Relaxed point defects in Al3PS5Cu2Mg (P-4)

Each is one defect in a periodic cell, named by the atoms that it adds and removes. Nearby atoms may have rearranged, and its site needn't be the most stable one. Unless it was free, the lattice is the bulk crystal's, which may come from another functional.

One S vacancy (Al24Cu16Mg8P8S39, charge +2), loosely relaxed in r2SCAN:
95
Lattice="7.6007 7.6007 0 -7.6007 7.6007 0 0 0 16.1218" pbc="T T T"
Al 1.926 5.709 0.032
Al 5.621 9.552 0.042
Al 1.912 13.276 0.013
S -3.786 5.724 1.253
S 3.812 5.695 1.289
P -0.017 1.928 1.389
P -0.018 5.711 1.367
P 0.116 9.533 1.386
S 3.798 9.528 1.356
P -0.024 13.301 1.363
Cu -3.803 3.868 2.633
Cu 3.8 7.585 2.625
Al 0.021 7.601 2.744
Al -0.002 15.19 2.746
Al -0.01 3.839 2.769
Al 0.026 11.433 2.769
Cu 3.804 4.307 3.008
Cu -3.796 7.092 2.998
S -1.917 3.791 3.988
S 1.884 3.815 4.027
S -5.713 7.594 4.02
S -1.879 7.64 3.985
S 1.917 7.581 3.983
S 5.692 7.623 3.975
S -1.88 11.365 3.993
S 1.923 11.431 3.998
Al -1.9 1.903 5.271
Cu -1.903 5.71 5.297
Al 1.865 5.716 5.302
Cu 5.7 5.701 5.29
Al -1.887 9.501 5.303
Cu 1.874 9.5 5.298
Al 1.866 13.295 5.304
Cu 1.874 1.9 5.355
S -3.856 5.691 6.546
S 3.747 5.699 6.54
S -3.755 9.496 6.548
S 3.835 9.505 6.532
S -0.072 1.91 6.584
S 0.028 5.706 6.592
S -0.048 9.504 6.588
S 0.028 13.283 6.591
Mg 3.808 7.605 8.043
Mg -0.018 3.805 8.088
Mg 3.788 3.801 8.058
Mg -3.796 7.588 8.057
Mg 0.002 7.605 8.08
Mg -0.003 11.393 8.1
Mg 3.796 11.391 8.064
Mg 0 15.199 8.056
S 5.707 7.527 9.546
S -5.703 7.632 9.55
S 1.912 7.66 9.55
S -1.915 3.816 9.593
S 1.892 3.757 9.576
S -1.899 7.507 9.561
S -1.918 11.417 9.579
S 1.905 11.364 9.592
Cu 1.874 5.723 10.823
Al -5.711 9.485 10.816
Cu -1.87 9.452 10.812
Al 1.915 9.498 10.846
Cu 5.689 9.454 10.833
Al -1.902 13.283 10.831
Cu -5.71 5.713 10.862
Al -1.896 5.67 10.862
S 0.017 1.872 12.129
S -3.778 5.694 12.148
S 3.813 5.712 12.097
S -3.815 9.527 12.076
S 0.025 9.469 12.135
S 3.783 9.526 12.139
S -0.01 5.58 12.161
S -0.038 13.186 12.151
Al 0.032 7.527 13.317
Al -3.797 7.642 13.3
Al 3.81 7.608 13.342
Al -0.021 15.127 13.309
Cu 3.802 3.807 13.353
Cu -3.801 3.806 13.499
Cu 0.05 3.662 13.607
Cu -0.055 11.276 13.595
P -5.703 7.565 14.691
P -1.894 7.622 14.697
P 1.915 7.591 14.738
P 5.704 7.648 14.74
S -1.912 3.792 14.823
S 2.016 3.88 14.786
S 1.911 11.421 14.817
S -2.008 11.453 14.793
Al 1.331 1.988 15.652
Al -1.327 9.597 15.73
Al -1.914 5.686 16.091
Al 5.669 5.723 16.111
Al 2.022 9.543 16.1

One S vacancy (Al24Cu16Mg8P8S39, charge -2), loosely relaxed in r2SCAN:
95
Lattice="7.6007 7.6007 0 -7.6007 7.6007 0 0 0 16.1218" pbc="T T T"
Al -1.945 1.948 0.046
Al 1.936 5.584 0.028
Al -5.674 5.716 0.031
Al -1.935 9.556 0.29
Al -5.562 9.543 0.352
S 3.821 5.456 1.322
S -3.788 5.931 1.316
S 3.806 9.517 1.346
P -0.093 1.9 1.419
P -0.02 5.691 1.39
P 0.178 9.499 1.391
P -0.034 13.287 1.384
Cu -3.74 8.324 1.515
Cu -3.684 10.674 1.619
Cu -3.817 3.917 2.587
Cu 3.794 7.494 2.568
Al -0.035 3.789 2.782
Al 0.014 7.614 2.752
Al 7.572 7.598 2.766
Al 0.005 11.376 2.755
S -1.932 11.333 3.937
S -1.958 3.807 4.02
S 1.867 3.799 3.997
S 1.932 7.546 4.001
S -5.73 7.582 3.991
S -1.909 7.64 3.952
S 5.648 7.589 4.009
S 1.918 11.436 4.006
Al -1.875 9.491 5.221
Al 5.681 9.498 5.246
Al 1.852 13.334 5.249
Cu 1.844 1.883 5.303
Al 1.857 5.648 5.253
Cu -1.892 5.76 5.305
Cu 1.876 9.49 5.294
Cu -1.9 13.221 5.282
S -3.879 5.703 6.547
S 3.729 5.667 6.548
S -3.746 9.502 6.527
S -0.103 1.905 6.603
S 0.038 5.697 6.616
S -0.059 9.512 6.599
S 3.834 9.507 6.558
S 0.03 13.278 6.604
Mg -3.8 7.611 8.025
Mg 3.793 7.579 8.022
Mg -3.807 3.813 8.061
Mg -0.014 3.798 8.104
Mg -0.008 7.609 8.073
Mg 7.586 7.593 8.064
Mg -3.799 11.377 8.059
Mg 0.001 11.394 8.107
S 5.677 7.53 9.549
S -5.696 7.671 9.538
S 1.911 7.658 9.547
S 1.906 3.741 9.591
S -1.922 3.863 9.605
S -1.916 7.548 9.557
S -1.91 11.446 9.602
S 1.913 11.358 9.606
Cu 1.898 5.713 10.842
Cu 5.704 9.477 10.837
Cu -5.691 5.742 10.851
Al -1.904 5.727 10.898
Al 5.706 5.707 10.889
Al -5.704 9.486 10.892
Cu -1.897 9.482 10.868
Al 1.913 9.486 10.877
S 3.82 5.668 12.146
S 0.043 9.518 12.15
S 3.789 9.5 12.148
S 0.009 1.92 12.155
S -3.78 5.727 12.166
S -0.015 5.686 12.157
S -3.826 9.514 12.152
S -0.009 13.312 12.151
Al 0.019 0.019 13.437
Al 0.004 7.607 13.416
Al 3.807 7.576 13.388
Cu -3.796 3.81 13.503
Al -3.796 7.633 13.459
Cu 0.029 11.413 13.53
Cu 0.005 3.799 13.568
Cu -3.801 11.399 13.58
S -1.93 3.814 14.846
P 1.93 7.548 14.777
P -5.703 7.648 14.814
P 5.682 7.612 14.779
P -1.87 7.684 14.787
S -1.857 11.334 14.816
S 1.941 11.433 14.846
S 1.894 3.733 14.87
Al -1.934 5.728 16.111
Al 1.998 9.531 16.115
Al -1.94 13.194 16.091

One S vacancy (Al24Cu16Mg8P8S39, charge +1, atomic moments summing to 0.3 μB), loosely relaxed in r2SCAN:
95
Lattice="7.6007 7.6007 0 -7.6007 7.6007 0 0 0 16.1218" pbc="T T T"
Al -1.925 1.955 0.029
Al -5.678 5.681 0.014
Al 1.929 5.702 0.029
S -3.79 5.715 1.282
S 3.809 5.703 1.307
S 3.821 9.526 1.329
P -0.001 1.923 1.411
P -0.019 5.706 1.375
P 0.115 9.534 1.397
P -0.021 13.308 1.37
Cu -3.803 3.84 2.635
Cu 3.799 7.602 2.624
Al 0.019 7.607 2.733
Al 7.597 7.603 2.746
Al -0.013 3.821 2.763
Al 0.027 11.429 2.758
Cu 3.802 4.301 3.014
Cu -3.799 7.099 3.01
S -1.919 3.793 3.994
S 1.881 3.82 4.036
S -5.717 7.592 4.034
S -1.877 7.639 3.993
S 1.913 7.581 3.987
S 5.688 7.619 3.984
S -1.877 11.368 3.999
S 1.92 11.43 4.001
Al -1.895 1.903 5.264
Cu -1.903 5.709 5.302
Al 1.867 5.719 5.3
Cu 5.701 5.7 5.299
Al -1.882 9.503 5.299
Cu 1.877 9.5 5.301
Al 1.866 13.292 5.302
Cu 1.874 1.904 5.359
S 3.746 5.698 6.548
S -3.751 9.499 6.549
S 3.842 9.506 6.533
S -0.073 1.912 6.591
S -3.858 5.688 6.552
S 0.03 5.705 6.597
S -0.046 9.508 6.593
S 0.031 13.281 6.6
Mg 3.811 7.606 8.042
Mg -0.014 3.805 8.096
Mg 3.791 3.8 8.063
Mg -7.598 7.6 8.059
Mg -3.793 7.589 8.052
Mg 0.005 7.606 8.08
Mg -0.001 11.392 8.109
Mg 3.799 11.39 8.069
S 5.707 7.522 9.542
S -5.696 7.631 9.542
S 1.916 7.656 9.546
S -1.915 3.821 9.593
S 1.897 3.751 9.579
S -1.899 7.509 9.553
S -1.918 11.422 9.582
S 1.909 11.355 9.593
Cu 1.869 5.722 10.822
Al -5.711 9.477 10.825
Cu -1.878 9.451 10.807
Cu 5.679 9.452 10.822
Al -1.893 13.287 10.846
Al -1.897 5.678 10.868
Al 1.917 9.489 10.852
Cu 1.885 13.311 10.853
S 0.01 1.867 12.107
S -3.783 5.692 12.135
S 3.811 5.719 12.088
S -3.817 9.514 12.081
S 0.022 9.462 12.12
S 3.781 9.519 12.144
S -0.015 5.592 12.155
S -0.033 13.198 12.159
Cu 3.793 3.811 13.346
Al 0.019 7.528 13.34
Al -3.801 7.626 13.324
Al -0.002 15.14 13.344
Al 3.81 7.599 13.361
Cu -3.803 3.809 13.5
Cu 0.043 3.641 13.607
Cu -0.054 11.245 13.607
P -5.688 7.551 14.706
P -1.9 7.614 14.706
P 1.914 7.591 14.746
P 5.701 7.635 14.749
S -1.915 3.818 14.824
S 2.018 3.904 14.781
S 1.91 11.422 14.821
S -2.023 11.481 14.783
Al 1.116 2.001 15.499
Al -1.155 9.621 15.595
Al -1.926 5.698 16.102
Al 5.661 5.719 16.116
Al 2.008 9.541 16.109

One S vacancy (Al24Cu16Mg8P8S39, charge -1, atomic moments summing to 0.5 μB), loosely relaxed in r2SCAN:
95
Lattice="7.6007 7.6007 0 -7.6007 7.6007 0 0 0 16.1218" pbc="T T T"
Al -1.931 1.949 0.048
Al 1.936 5.605 0.034
Al -5.666 5.699 0.041
Al -5.49 9.526 0.315
Al -2.008 9.544 0.272
S 3.816 5.489 1.333
S -3.784 5.894 1.333
S 3.802 9.518 1.343
P -0.023 1.895 1.4
P -0.024 5.683 1.386
P 0.111 9.503 1.388
P -0.031 13.297 1.38
Cu -3.713 8.294 1.773
Cu -3.7 10.713 1.853
Cu -3.811 3.898 2.593
Cu 3.793 7.51 2.568
Al 0.008 7.606 2.742
Al -0.019 3.781 2.771
Al 7.581 7.602 2.766
Al 0.005 11.39 2.75
S 1.922 3.789 3.938
S -5.689 7.594 3.946
S -1.971 7.668 3.874
S -1.981 11.324 3.872
S -1.937 3.8 4.002
S 1.923 7.555 3.982
S 5.656 7.597 3.993
S 1.914 11.431 3.993
Al 1.886 5.645 5.226
Al -5.725 5.739 5.229
Cu -1.906 5.785 5.248
Al -1.913 9.496 5.205
Al 5.686 9.499 5.246
Cu -1.903 13.215 5.245
Cu 1.846 1.893 5.281
Cu 1.875 9.49 5.293
S -3.864 5.708 6.532
S 3.743 5.667 6.532
S -3.762 9.504 6.527
S -0.086 1.907 6.582
S 0.039 5.688 6.552
S -0.084 9.506 6.555
S 3.836 9.507 6.551
S 0.035 13.281 6.558
Mg -3.799 7.607 8.035
Mg -0.002 7.595 8.037
Mg 3.795 7.58 8.027
Mg 7.589 7.588 8.049
Mg -3.805 3.815 8.063
Mg -0.01 3.806 8.085
Mg -3.797 11.385 8.07
Mg -0.003 11.394 8.077
S -1.898 7.539 9.55
S -5.703 7.66 9.543
S 1.9 7.653 9.544
S 1.899 3.751 9.596
S -1.912 3.858 9.603
S 5.687 7.529 9.55
S 1.9 11.362 9.597
S -1.897 11.451 9.604
Cu 5.705 9.475 10.842
Cu -5.707 5.733 10.866
Al -1.895 5.72 10.896
Cu 1.888 5.721 10.865
Al -5.705 9.486 10.883
Cu -1.893 9.475 10.859
Al 1.898 9.488 10.869
Al -1.886 13.311 10.897
S -3.823 9.519 12.149
S 3.779 9.499 12.144
S 0.014 1.919 12.161
S -3.778 5.718 12.166
S -0.023 5.693 12.194
S 3.823 5.672 12.156
S 0.034 9.523 12.166
S -0.012 13.3 12.194
Al 0.024 0.028 13.448
Al -3.804 7.627 13.435
Al -0.006 7.622 13.437
Al 3.81 7.585 13.389
Cu -3.797 3.803 13.504
Cu 0.025 3.787 13.587
Cu 3.798 3.798 13.567
Cu 0.006 11.401 13.577
S -1.925 3.808 14.846
P -5.683 7.64 14.834
P 1.928 7.555 14.779
P 5.69 7.618 14.787
P -1.907 7.678 14.805
S 1.923 3.727 14.907
S -1.899 11.329 14.868
S 1.941 11.429 14.854
Al -1.939 5.708 16.114
Al 1.976 9.53 16.12
Al -1.944 13.222 16.103

One P vacancy (Al24Cu16Mg8P7S40, charge -3), loosely relaxed in r2SCAN:
95
Lattice="7.6007 7.6007 0 -7.6007 7.6007 0 0 0 16.1218" pbc="T T T"
Al 1.893 5.657 0.012
Al 5.682 5.758 0.03
Al -1.923 9.581 0.041
Al -5.685 5.751 0.07
Al 1.756 2.164 0.236
Al -1.772 2.14 0.253
S -3.774 5.691 1.3
S 3.799 5.694 1.294
S -3.756 9.515 1.305
S 3.726 9.504 1.297
P -0.021 5.482 1.368
P 0.021 9.497 1.39
P -0.019 13.456 1.45
Al -0.015 2.844 2.084
Cu 3.791 3.792 2.645
Cu -3.797 7.609 2.611
Cu 3.808 7.608 2.617
Cu 3.819 11.376 2.637
Al 0.005 7.456 2.671
Al 0.007 11.457 2.733
Al -0.005 0.364 2.817
S -1.822 3.673 3.844
S 1.859 3.712 3.879
S -5.637 7.522 4.044
S 1.892 7.507 3.971
S -1.888 7.561 3.97
S -1.89 11.361 3.997
S 1.908 11.377 3.993
S 5.645 7.525 4.064
Al 1.863 5.538 5.14
Cu -1.854 5.548 5.189
Al -1.866 9.456 5.213
Al 5.69 9.494 5.168
Cu 1.872 9.432 5.281
Cu -5.698 9.5 5.283
Al 1.928 13.255 5.252
Cu -1.888 13.234 5.374
S -3.797 5.631 6.535
S 3.697 5.632 6.535
S -3.711 9.479 6.538
S 3.84 9.492 6.533
S -0.081 1.893 6.561
S 0.059 5.644 6.551
S -0.058 9.481 6.588
S 0.096 13.253 6.609
Mg 0.001 0 8.017
Mg 0.013 7.546 8.017
Mg -3.791 7.561 7.993
Mg 3.797 7.565 7.973
Mg -0.004 3.773 8.06
Mg -3.799 11.367 8.052
Mg -0.002 11.37 8.095
Mg 3.811 11.361 8.061
S -1.899 7.552 9.518
S 5.69 7.562 9.509
S -5.69 7.693 9.51
S 1.916 7.681 9.517
S 1.905 3.766 9.589
S -1.903 3.876 9.598
S 1.911 11.37 9.596
S -1.908 11.487 9.597
Cu -5.722 5.767 10.826
Cu 1.922 5.752 10.835
Cu -1.9 9.492 10.82
Cu 5.704 9.491 10.835
Al 1.9 1.905 10.875
Al -1.919 5.747 10.881
Al 5.711 5.763 10.874
Al 1.905 9.498 10.865
S 0.021 1.942 12.141
S -0.019 5.723 12.12
S -3.811 5.769 12.14
S 3.845 5.766 12.146
S -3.813 9.539 12.13
S 0.021 9.542 12.131
S 3.777 9.545 12.134
S -0.019 13.353 12.159
Al -0.003 7.624 13.389
Al 3.843 7.665 13.448
Al 0.002 0.06 13.464
Al -3.847 7.666 13.453
Cu 0 11.439 13.52
Cu -3.742 11.453 13.496
Cu 3.738 11.455 13.493
Cu -0.005 3.851 13.57
S -1.97 3.842 14.748
S 1.964 3.876 14.742
P 1.897 7.615 14.75
P -1.901 7.663 14.755
P 5.721 7.745 14.841
S -1.88 11.458 14.848
S 1.879 11.482 14.848
P -5.724 7.706 14.856
Al -1.899 5.663 16.096
Al 1.923 9.571 16.118

One P vacancy (Al24Cu16Mg8P7S40, charge +1), loosely relaxed in r2SCAN:
95
Lattice="7.6007 7.6007 0 -7.6007 7.6007 0 0 0 16.1218" pbc="T T T"
Al 1.928 5.649 0.032
Al -1.929 5.716 0.026
Al 5.653 5.701 0.01
Al -1.955 9.569 0.034
Al 1.918 13.271 0.027
Al 1.894 1.918 0.167
S -3.793 5.691 1.3
S 3.809 5.702 1.314
S 3.708 9.529 1.295
P -0.005 5.593 1.392
S -3.8 9.514 1.359
P -0.024 9.514 1.409
P -0.017 13.408 1.38
Cu -3.781 3.821 2.636
Cu -3.777 7.593 2.62
Cu 3.811 7.601 2.611
Cu -3.776 11.416 2.644
Al 0.124 0.234 2.674
Al 0.124 3.564 2.674
Al 0.009 7.551 2.76
Al 0.005 11.465 2.769
S -1.829 3.715 3.887
S 5.763 7.691 3.879
S 1.959 3.788 3.992
S -5.635 7.615 3.986
S -1.897 7.604 3.988
S 1.931 7.581 3.975
S -1.895 11.403 3.999
S 1.929 11.428 3.978
Cu -1.84 5.637 5.245
Al -5.697 5.712 5.249
Al 1.903 5.69 5.249
Cu 5.765 5.776 5.245
Al -1.867 1.902 5.252
Cu 1.899 1.9 5.326
Al -1.864 9.502 5.258
Cu 1.887 9.503 5.299
S -3.808 5.675 6.493
S 3.794 5.712 6.489
S -3.723 9.507 6.54
S 3.864 9.511 6.514
S -0.049 1.906 6.589
S 0.072 5.68 6.567
S -0.039 9.504 6.585
S 0.075 13.309 6.568
Mg -3.797 3.799 8.048
Mg -3.786 7.581 8.01
Mg 3.805 7.603 8.013
Mg -3.779 11.42 8.035
Mg -0.001 3.8 8.097
Mg -7.593 7.6 8.075
Mg -0.005 7.587 8.063
Mg 0.009 11.409 8.082
S 5.685 7.524 9.547
S -5.67 7.638 9.544
S 1.916 7.665 9.538
S -1.917 3.843 9.598
S 1.927 3.751 9.569
S -1.917 7.523 9.554
S -1.899 11.435 9.587
S 1.916 11.371 9.592
Cu 1.891 5.72 10.814
Al -5.674 9.484 10.836
Cu -1.902 9.465 10.835
Al 1.889 9.5 10.849
Cu 5.694 9.467 10.823
Cu -5.682 5.725 10.879
Al -1.929 5.7 10.883
Al -1.902 13.292 10.864
S 0.032 1.922 12.109
S 3.797 5.619 12.132
S -0.021 5.698 12.133
S 0.016 9.524 12.144
S 3.78 9.482 12.139
S -3.789 5.656 12.222
S -3.818 9.501 12.151
S -0.023 13.303 12.162
Al 3.753 7.536 13.321
Al 0.002 0.035 13.363
Cu 0.108 3.8 13.445
Al -3.823 7.614 13.418
Al -0.018 7.607 13.373
Cu -0.01 11.405 13.521
Cu 3.864 11.285 13.621
Cu -3.836 11.357 13.556
P 5.661 7.628 14.708
S -1.779 3.865 14.798
P -5.744 7.622 14.816
P -1.909 7.648 14.776
P 1.886 7.561 14.753
S -1.912 11.423 14.841
S 1.894 11.408 14.83
S 1.878 3.743 14.912
Al 5.022 9.621 15.651
Al 1.829 9.522 16.11

One P vacancy (Al24Cu16Mg8P7S40, charge -1), loosely relaxed in r2SCAN:
95
Lattice="7.6007 7.6007 0 -7.6007 7.6007 0 0 0 16.1218" pbc="T T T"
Al 1.918 5.579 0.044
Al 5.679 5.739 0.004
Al -1.91 9.588 0.01
Al -1.881 2.247 0.335
Al -5.721 9.238 0.384
S -3.784 5.678 1.277
P -0.06 5.674 1.338
S 3.815 5.687 1.312
S 3.694 9.525 1.35
P 0.022 13.343 1.35
S -3.692 9.477 1.373
P 0.023 9.517 1.378
Al -0.378 3.529 2.343
Al -7.205 7.866 2.412
Cu 3.715 3.789 2.644
Cu -3.721 7.555 2.631
Cu 3.895 7.602 2.615
Al 0.014 7.572 2.729
Al -0.009 11.445 2.744
Cu 3.756 11.413 2.652
S 1.695 3.71 3.77
S 5.937 7.743 3.757
S 1.94 7.535 3.949
S -1.965 3.803 3.99
S -5.574 7.577 4.008
S -1.86 7.606 4.02
S -1.928 11.41 3.971
S 1.874 11.408 4.016
Al 1.842 5.57 5.104
Al -1.856 1.894 5.184
Cu 1.867 1.94 5.241
Cu 5.762 5.835 5.162
Al -1.882 9.524 5.24
Cu -1.861 5.68 5.337
Cu 1.869 9.446 5.296
Al 1.884 13.304 5.257
S 3.747 5.651 6.39
S -3.756 9.514 6.515
S 3.875 9.464 6.489
S -0.06 1.906 6.576
S -3.851 5.671 6.551
S 0.1 5.661 6.564
S -0.063 9.521 6.592
S 0.036 13.313 6.566
Mg 3.784 7.534 7.946
Mg 3.805 3.821 8.016
Mg -3.8 7.602 8.018
Mg 0.011 7.581 8.032
Mg 3.814 11.353 8.04
Mg 0.01 3.789 8.088
Mg 7.581 7.609 8.061
Mg 0 11.424 8.094
S -1.897 7.534 9.532
S 5.65 7.516 9.523
S 1.925 7.649 9.52
S -5.699 7.683 9.532
S -1.902 3.836 9.587
S 1.927 3.781 9.589
S 1.919 11.358 9.587
S -1.92 11.468 9.59
Cu -5.734 5.745 10.84
Cu -1.906 9.483 10.827
Cu 5.72 9.452 10.83
Al 1.902 1.908 10.866
Al -1.899 5.704 10.867
Cu 1.947 5.747 10.882
Al 5.674 5.719 10.901
Al 1.917 9.479 10.854
S 0.025 1.925 12.148
S -3.792 5.714 12.125
S -0.009 5.663 12.149
S -3.826 9.544 12.144
S 0.03 9.508 12.126
S 3.795 9.504 12.133
S 3.835 5.712 12.25
S -0.041 13.332 12.173
Al -3.813 7.63 13.378
Al 0.021 7.59 13.371
Al -0.012 0.044 13.456
Cu -3.81 3.81 13.474
Al 3.867 7.66 13.482
Cu -0.03 11.41 13.514
Cu 0.034 3.789 13.588
Cu 3.664 3.762 13.639
P -1.898 7.688 14.716
S -1.943 3.849 14.793
P -5.685 7.545 14.778
P 1.91 7.525 14.767
S -1.935 11.45 14.821
S 1.897 11.356 14.781
P 5.755 7.8 14.927
S 1.819 3.591 15.066
Al -1.946 5.731 16.05
Al 1.92 9.5 16.101
Al 1.943 13.198 16.1

One P vacancy (Al24Cu16Mg8P7S40, charge -2, atomic moments summing to 0.4 μB), loosely relaxed in r2SCAN:
95
Lattice="7.6007 7.6007 0 -7.6007 7.6007 0 0 0 16.1218" pbc="T T T"
Al 1.909 5.643 0.012
Al -5.67 5.715 0.05
Al 5.67 5.755 0.012
Al -1.911 9.577 0.03
Al 1.842 2.051 0.307
Al -1.868 2.157 0.278
S -3.768 5.682 1.294
S 3.803 5.688 1.302
S -3.717 9.506 1.345
S 3.683 9.508 1.32
P -0.02 5.497 1.353
P 0.019 9.49 1.389
P -0.012 13.434 1.412
Al -0.091 3.027 2.107
Cu -3.773 7.586 2.614
Cu 3.808 7.602 2.613
Cu 3.814 11.385 2.646
Al 0.084 0.308 2.716
Cu 3.778 3.795 2.662
Al 0.009 7.463 2.691
Al 0.007 11.45 2.736
S -1.814 3.671 3.839
S 1.824 3.712 3.855
S -5.627 7.549 4.014
S 1.901 7.509 3.97
S -1.879 7.561 3.982
S 5.72 7.595 3.966
S -1.89 11.373 3.992
S 1.906 11.392 3.993
Al 1.862 5.542 5.141
Al -1.891 1.899 5.189
Cu -1.84 5.548 5.203
Al -1.867 9.468 5.221
Al 1.913 13.273 5.249
Cu 1.895 1.911 5.269
Cu 1.868 9.44 5.28
Cu -1.873 13.298 5.305
S -3.803 5.643 6.514
S 3.724 5.646 6.492
S -3.724 9.487 6.526
S 3.849 9.489 6.515
S -0.069 1.894 6.569
S 0.069 5.639 6.553
S -0.057 9.487 6.587
S 0.08 13.275 6.591
Mg 0.01 7.549 8.023
Mg -3.79 7.569 7.994
Mg 3.793 7.563 7.972
Mg 7.596 7.601 8.04
Mg -3.795 11.384 8.041
Mg -0.002 3.775 8.079
Mg -0.003 11.385 8.092
Mg 3.807 11.369 8.051
S -1.902 7.55 9.525
S 5.678 7.554 9.521
S -5.686 7.687 9.516
S 1.915 7.676 9.52
S 1.914 3.773 9.59
S -1.911 3.873 9.598
S 1.91 11.374 9.592
S -1.911 11.486 9.598
Cu -5.726 5.765 10.835
Cu 1.922 5.752 10.848
Cu -1.902 9.493 10.823
Cu 5.703 9.49 10.835
Al 1.903 1.906 10.869
Al -1.921 5.741 10.885
Al 5.705 5.754 10.887
Al 1.906 9.499 10.861
S 0.023 1.941 12.14
S -0.021 5.7 12.134
S -3.816 9.543 12.138
S 0.021 9.536 12.132
S 3.778 9.541 12.137
S -3.814 5.765 12.152
S 3.838 5.752 12.173
S -0.022 13.36 12.176
Al -0.002 7.614 13.377
Al -3.844 7.669 13.446
Al 3.841 7.667 13.448
Al -0.007 0.072 13.47
Cu 3.815 3.837 13.527
Cu -0.012 11.437 13.516
Cu 3.743 11.45 13.493
Cu 0.004 3.829 13.576
P 1.895 7.593 14.75
S -1.969 3.829 14.76
S 1.935 3.792 14.833
P -1.9 7.662 14.75
S -1.892 11.452 14.846
S 1.875 11.458 14.835
P -5.723 7.687 14.867
P 5.714 7.764 14.863
Al -1.908 5.667 16.078
Al 1.905 9.553 16.104

One Mg vacancy (Al24Cu16Mg7P8S40, charge -2), relaxed in r2SCAN:
95
Lattice="7.6007 7.6007 0 -7.6007 7.6007 0 0 0 16.1218" pbc="T T T"
Al -1.924 1.936 0.019
Al 1.93 5.66 0.019
Al -1.927 9.541 0.019
Al 1.928 13.263 0.018
S -3.789 5.69 1.299
S 3.811 5.691 1.299
S -3.807 9.51 1.3
S 3.792 9.512 1.299
P 0.028 1.91 1.379
P -0.025 5.697 1.375
P 0.028 9.502 1.377
P -0.023 13.293 1.379
Cu -3.8 3.8 2.632
Cu 3.801 3.801 2.63
Cu -3.797 7.599 2.613
Cu 3.799 7.602 2.613
Al 0.002 0 2.771
Al -0.002 3.803 2.777
Al 0.002 7.599 2.763
Al 0.005 11.399 2.776
S -1.914 3.769 3.988
S 1.917 3.824 3.99
S -5.674 7.569 3.969
S -1.909 7.622 3.994
S 1.914 7.579 3.995
S 5.677 7.63 3.968
S -1.914 11.376 3.99
S 1.917 11.432 3.988
Al -1.83 1.894 5.322
Cu 1.8 1.895 5.321
Cu -1.858 5.687 5.312
Al 1.898 5.693 5.292
Al -1.895 9.507 5.292
Cu 1.862 9.515 5.312
Cu -1.797 13.305 5.319
Al 1.832 13.306 5.323
S -3.834 5.694 6.528
S 3.775 5.696 6.53
S -3.772 9.506 6.53
S 3.837 9.507 6.529
S -0.072 1.789 6.614
S 0.072 5.662 6.611
S -0.068 9.538 6.61
S 0.074 13.412 6.613
Mg 0.006 3.659 8.057
Mg -3.798 3.8 8.053
Mg -3.944 7.595 8.06
Mg 0.003 7.6 8.06
Mg 3.949 7.606 8.06
Mg -3.798 11.401 8.064
Mg -0.001 11.542 8.055
S -1.94 7.529 9.505
S 5.818 7.523 9.505
S -5.813 7.675 9.505
S 1.945 7.671 9.505
S -1.904 3.828 9.588
S 1.908 3.766 9.588
S -1.903 11.436 9.587
S 1.908 11.372 9.588
Al -1.905 5.705 10.825
Cu 1.917 5.743 10.818
Cu -5.706 5.81 10.814
Al 5.71 5.766 10.795
Al -5.707 9.434 10.795
Cu 5.706 9.389 10.813
Cu -1.914 9.458 10.818
Al 1.91 9.496 10.825
S 0.03 1.927 12.149
S -3.776 5.685 12.126
S -0.018 5.689 12.12
S 3.835 5.686 12.129
S -3.831 9.515 12.129
S 0.023 9.512 12.121
S 3.78 9.516 12.127
S -0.027 13.274 12.148
Al -7.599 7.601 13.344
Al -3.797 7.603 13.341
Al 3.801 7.597 13.341
Al 0.001 7.6 13.351
Cu -3.8 3.8 13.496
Cu 0.002 3.803 13.514
Cu 3.801 3.8 13.492
Cu -0.001 11.399 13.513
P -5.692 7.575 14.74
P -1.9 7.626 14.741
P 1.904 7.574 14.74
P 5.695 7.625 14.739
S -1.908 3.791 14.821
S 1.913 3.811 14.821
S -1.911 11.39 14.821
S 1.91 11.408 14.821
Al -1.941 5.672 16.099
Al 5.665 5.674 16.1
Al -5.66 9.527 16.099
Al 1.944 9.527 16.099
